Relaxed surfaces of GaAs (Fm-3m)

Miller indices refer to the conventional cell with roughly a = 5.3 Å. A slab's termination, or an adsorbate's site, needn't be the most stable one. Unless it was free, the lattice is the bulk crystal's, which may come from another functional.

A (311) slab (20 As and 20 Ga atoms), relaxed in r2SCAN with the first 18 atoms held:
40
Lattice="6.5262 0 0 2.1754 7.215 0 0 0 30.0064" pbc="T T F"
As 3.263 0.984 11.79
As 4.351 4.591 11.79
Ga 5.439 2.296 12.593
Ga 6.526 5.903 12.593
As 0 0 13.397
As 1.088 3.608 13.397
Ga 2.175 1.312 14.2
Ga 3.263 4.919 14.2
As 4.351 2.624 15.003
As 5.439 6.231 15.003
Ga 5.439 0.328 15.807
Ga 6.526 3.935 15.807
As 1.088 1.64 16.61
As 2.175 5.247 16.61
Ga 3.263 2.952 17.413
Ga 4.351 6.559 17.413
As 4.351 0.656 18.217
As 5.439 4.263 18.217
As 7.059 3.528 6.378
Ga 1.333 1.749 7.893
Ga 1.971 4.877 7.854
As 3.915 6.348 7.875
Ga 5.408 4.298 8.04
As 3.548 2.679 8.722
Ga 4.618 0.603 9.715
As 6.99 5.277 9.801
As 6.834 1.499 10.193
Ga 3.822 6.643 10.398
Ga 2.276 3.299 10.964
Ga 7.513 5.556 19.042
Ga 5.968 2.211 19.608
As 0.78 0.14 19.814
As 2.799 3.577 20.206
Ga 2.996 1.037 20.291
As 6.242 6.175 21.285
Ga 4.381 4.556 21.966
As 5.875 2.507 22.131
Ga 8.456 7.105 22.114
Ga 1.292 3.978 22.153
As 2.731 5.327 23.629

A (311) slab (10 As and 10 Ga atoms), relaxed in r2SCAN with the first 8 atoms held:
20
Lattice="3.7679 0 0 -1.884 6.2484 0 0 0 29.2031" pbc="T T F"
As 1.884 5.112 11.79
Ga 1.884 0.568 12.593
As 0 2.272 13.397
Ga 1.884 3.976 14.2
As 0 5.68 15.003
Ga 0 1.136 15.807
As 1.884 2.84 16.61
Ga 0 4.544 17.413
As 0.011 2.413 6.666
Ga 1.915 3.298 7.916
Ga -0.035 1.047 8.659
As 1.074 5.09 9.376
As 1.749 1.833 10.24
Ga -0.103 3.386 11.179
Ga 2.126 1.568 18.747
As -1.711 6.093 18.735
As -0.662 3.077 20.534
Ga 1.189 4.697 20.727
Ga 0.231 1.069 21.745
As 0.272 6.084 22.614

A (100) slab (6 As and 6 Ga atoms), relaxed in r2SCAN with the first 4 atoms held:
12
Lattice="3.7679 0 0 0 3.7679 0 0 0 27.2616" pbc="T T F"
Ga 0 0 12.299
As 1.884 1.884 12.299
As 0 0 14.963
Ga 1.884 1.884 14.963
As 1.884 1.884 6.835
Ga 0 0 7.084
Ga 1.884 1.884 9.4
As 0 0 9.703
As 1.884 1.884 17.559
Ga 0 0 17.862
Ga 1.884 1.884 20.177
As 0 0 20.426
